Relaxed surfaces of ThSc8N9 (P-31m)

Miller indices refer to the conventional cell with roughly a = 5.6 Å, c = 8.0 Å. A slab's termination, or an adsorbate's site, needn't be the most stable one. Unless it was free, the lattice is the bulk crystal's, which may come from another functional.

A (11-22) slab (45 N, 40 Sc and 5 Th atoms), relaxed in r2SCAN:
90
Lattice="9.7433 0 0 0 9.761 0 0 0 25.0065" pbc="T T F"
Th 1.631 4.881 7.613
N 3.188 0 7.888
N 3.308 3.23 7.948
N 3.308 6.531 7.948
N 6.514 0 7.994
N 9.738 0 8.012
Sc 1.557 1.56 8.001
Sc 4.953 1.671 8.002
N 9.709 3.204 7.951
N 6.518 3.26 8.015
Sc 4.975 4.881 8.034
N 6.518 6.501 8.015
N 9.709 6.557 7.951
Sc 4.953 8.09 8.002
Sc 1.557 8.201 8.001
Sc 8.125 1.608 8.051
Sc 8.053 4.881 8.081
Sc 8.125 8.153 8.051
N 1.631 4.881 10.106
N 4.87 4.881 10.115
Th 3.265 0 10.234
Sc 6.569 0 10.217
N 8.143 1.626 10.21
N 1.56 1.697 10.173
N 4.958 1.704 10.188
Sc 6.561 3.222 10.218
Sc 0.009 3.266 10.211
Sc 3.215 3.287 10.153
N 8.142 4.881 10.213
Sc 0.009 6.495 10.211
Sc 3.215 6.474 10.153
Sc 6.561 6.539 10.218
N 1.56 8.064 10.173
N 4.958 8.057 10.188
N 8.143 8.135 10.21
Sc 9.698 0 10.256
N 6.502 0 12.393
N 0.018 0 12.503
Sc 4.889 1.633 12.503
Sc 1.594 1.657 12.54
Sc 8.184 1.657 12.467
N 3.184 3.192 12.48
N 6.595 3.192 12.526
N 0.018 3.272 12.503
Sc 1.575 4.881 12.506
Th 4.889 4.881 12.503
Sc 8.203 4.881 12.5
N 0.018 6.489 12.503
N 3.184 6.569 12.48
N 6.595 6.569 12.526
Sc 1.594 8.104 12.54
Sc 4.889 8.128 12.503
Sc 8.184 8.104 12.467
N 3.276 0 12.613
Sc 0.081 0 14.75
Sc 3.21 0 14.789
Th 6.514 0 14.773
N 1.636 1.626 14.797
N 4.821 1.704 14.819
N 8.218 1.697 14.833
Sc 3.217 3.222 14.789
Sc 0.027 3.266 14.796
N 1.637 4.881 14.794
Sc 0.027 6.495 14.796
Sc 3.217 6.539 14.789
N 1.636 8.135 14.797
N 4.821 8.057 14.819
N 8.218 8.064 14.833
Sc 6.564 3.287 14.853
N 4.909 4.881 14.892
N 8.148 4.881 14.9
Sc 6.564 6.474 14.853
Sc 1.725 4.881 16.925
N 0.04 0 16.994
N 3.265 0 17.013
Sc 1.654 1.608 16.956
Sc 8.222 1.56 17.005
Sc 4.826 1.671 17.005
N 3.261 3.26 16.991
Sc 4.804 4.881 16.972
N 3.261 6.501 16.991
Sc 4.826 8.09 17.005
Sc 1.654 8.153 16.956
Sc 8.222 8.201 17.005
N 6.591 0 17.118
N 0.07 3.204 17.055
N 6.47 3.23 17.058
N 6.47 6.531 17.058
N 0.07 6.557 17.055
Th 8.147 4.881 17.394

A (11-22) slab with N7Sc8Th beyond the crystal's formula (43 N, 40 Sc and 5 Th atoms), relaxed in r2SCAN:
88
Lattice="9.7433 0 0 0 9.761 0 0 0 24.8942" pbc="T T F"
Th 8.14 4.881 7.587
N 0.054 3.201 7.908
N 6.448 3.192 7.903
N 0.054 6.56 7.908
N 6.448 6.569 7.903
N 3.251 0 7.971
N 6.481 0 7.977
Sc 4.859 1.601 8.03
Sc 7.925 1.646 7.972
Sc 1.786 1.755 7.956
N 3.27 3.263 7.968
Sc 1.724 4.881 8.002
Sc 4.809 4.881 8.042
N 3.27 6.498 7.968
Sc 1.786 8.006 7.956
Sc 7.925 8.116 7.972
Sc 4.859 8.16 8.03
N 8.117 4.881 10.049
Th 0.005 0 10.117
N 1.697 1.689 10.145
N 8.045 1.688 10.123
Sc 9.705 3.281 10.112
N 1.617 4.881 10.066
Sc 9.705 6.48 10.112
N 1.697 8.072 10.145
N 8.045 8.073 10.123
Sc 3.306 0 10.191
Sc 6.43 0 10.223
N 4.878 1.625 10.177
Sc 3.316 3.228 10.2
Sc 6.482 3.276 10.195
N 4.886 4.881 10.17
Sc 3.316 6.533 10.2
Sc 6.482 6.485 10.195
N 4.878 8.136 10.177
N 3.243 0 12.425
N 6.501 0 12.447
Sc 1.63 1.623 12.447
Sc 4.922 1.654 12.437
N 9.668 3.19 12.418
N 6.501 3.271 12.447
Th 1.63 4.881 12.447
Sc 8.062 4.881 12.438
N 6.501 6.49 12.447
N 9.668 6.571 12.418
Sc 1.63 8.138 12.447
Sc 4.922 8.107 12.437
N 0.017 0 12.469
Sc 8.081 1.654 12.457
N 3.335 3.19 12.477
Sc 4.941 4.881 12.456
N 3.335 6.571 12.477
Sc 8.081 8.107 12.457
Sc 6.573 0 14.671
Sc 9.697 0 14.703
N 8.125 1.625 14.717
N 1.563 1.689 14.749
Sc 9.687 3.228 14.694
Sc 6.521 3.276 14.7
N 8.116 4.881 14.724
Sc 6.521 6.485 14.7
Sc 9.687 6.533 14.694
N 1.563 8.072 14.749
N 8.125 8.136 14.717
Th 3.255 0 14.777
N 4.958 1.688 14.772
Sc 3.298 3.281 14.782
N 1.643 4.881 14.828
N 4.886 4.881 14.845
Sc 3.298 6.48 14.782
N 4.958 8.073 14.772
N 0.009 0 16.923
N 6.522 0 16.917
Sc 5.077 1.646 16.922
Sc 8.144 1.601 16.864
Sc 1.473 1.755 16.938
N 9.733 3.263 16.926
Sc 1.535 4.881 16.892
Sc 8.194 4.881 16.852
N 9.733 6.498 16.926
Sc 1.473 8.006 16.938
Sc 5.077 8.116 16.922
Sc 8.144 8.16 16.864
N 3.205 3.201 16.987
N 6.555 3.192 16.992
N 3.205 6.56 16.987
N 6.555 6.569 16.992
Th 4.863 4.881 17.307

A (11-22) slab with N5Sc8Th beyond the crystal's formula (41 N, 40 Sc and 5 Th atoms), relaxed in r2SCAN:
86
Lattice="9.7433 0 0 0 9.761 0 0 0 24.8942" pbc="T T F"
Th 8.131 4.881 7.599
Sc 1.69 1.859 7.947
N 0.06 3.215 7.908
N 6.44 3.192 7.912
N 0.06 6.546 7.908
N 6.44 6.569 7.912
Sc 1.69 7.902 7.947
N 6.464 0 7.961
Sc 7.943 1.636 7.993
Sc 4.931 1.696 8.022
N 3.266 3.263 7.951
Sc 1.728 4.881 8.011
N 3.266 6.498 7.951
Sc 4.931 8.065 8.022
Sc 7.943 8.125 7.993
Sc 4.809 4.881 8.056
Th 0.028 0 10.112
N 1.701 1.698 10.121
N 8.044 1.69 10.126
Sc 9.695 3.285 10.141
N 1.618 4.881 10.068
N 8.114 4.881 10.05
Sc 9.695 6.476 10.141
N 1.701 8.063 10.121
N 8.044 8.071 10.126
Sc 6.428 0 10.215
N 4.874 1.623 10.158
Sc 3.313 3.224 10.2
Sc 6.488 3.281 10.215
N 4.887 4.881 10.171
Sc 3.313 6.537 10.2
Sc 6.488 6.48 10.215
N 4.874 8.138 10.158
Sc 3.311 0 10.255
N 3.252 0 12.405
N 6.501 0 12.447
Sc 1.63 1.627 12.447
Sc 4.922 1.65 12.444
N 9.665 3.189 12.421
N 6.501 3.272 12.447
Th 1.63 4.881 12.447
Sc 4.938 4.881 12.449
Sc 8.065 4.881 12.445
N 6.501 6.489 12.447
N 9.665 6.572 12.421
Sc 1.63 8.134 12.447
Sc 4.922 8.111 12.444
N 0.007 0 12.489
Sc 8.081 1.65 12.45
N 3.338 3.189 12.473
N 3.338 6.572 12.473
Sc 8.081 8.111 12.45
Sc 9.692 0 14.639
Sc 6.575 0 14.68
N 8.129 1.623 14.736
Sc 9.69 3.224 14.694
Sc 6.515 3.281 14.68
N 8.116 4.881 14.723
Sc 6.515 6.48 14.68
Sc 9.69 6.537 14.694
N 8.129 8.138 14.736
Th 3.232 0 14.782
N 1.559 1.698 14.773
N 4.959 1.69 14.768
Sc 3.308 3.285 14.753
N 1.642 4.881 14.826
N 4.889 4.881 14.844
Sc 3.308 6.476 14.753
N 1.559 8.063 14.773
N 4.959 8.071 14.768
Sc 8.194 4.881 16.839
N 6.539 0 16.933
Sc 5.059 1.636 16.901
Sc 8.072 1.696 16.873
Sc 1.57 1.859 16.947
N 9.737 3.263 16.943
Sc 1.532 4.881 16.883
N 9.737 6.498 16.943
Sc 1.57 7.902 16.947
Sc 5.059 8.125 16.901
Sc 8.072 8.065 16.873
N 3.2 3.215 16.986
N 6.563 3.192 16.982
N 3.2 6.546 16.986
N 6.563 6.569 16.982
Th 4.872 4.881 17.295
